Relaxed structures from a DFT study of a free-standing (100) film of 4 cation layers cut from polar orthorhombic (Pca21) HfO2; polar axis c, in-plane lattice relaxed, with areas as cut, bare

They can include metastable forms, forms that only their symmetry keeps from distorting, and reference structures, such as a clean host or a free molecule. Many lattices were held, and may come from another functional. Learned potentials proposed many of the starting structures, and made any amorphous part.

A film (8 Hf and 16 O atoms), relaxed in r2SCAN+rVV10 with the lattice free:
24
Lattice="5.0583 0.3762 0 0.378 5.0581 0 0 0 23.7" pbc="T T F"
O 4.977 0.433 6.978
O 2.637 2.774 6.978
Hf 3.809 1.605 8.041
Hf 1.469 3.946 8.041
O 2.45 0.247 8.853
O 5.168 2.964 8.853
O 4.996 0.452 9.632
O 2.656 2.793 9.632
Hf 1.271 1.408 10.475
Hf 3.989 4.125 10.475
O 2.858 0.654 11.467
O 0.518 2.995 11.467
O 0.329 0.466 12.233
O 3.047 3.183 12.233
Hf 3.8 1.596 13.225
Hf 1.46 3.937 13.225
O 2.467 0.264 14.068
O 5.185 2.981 14.068
O 4.979 0.435 14.847
O 2.639 2.776 14.847
Hf 1.28 1.417 15.659
Hf 3.998 4.134 15.659
O 2.449 0.245 16.722
O 5.167 2.963 16.722
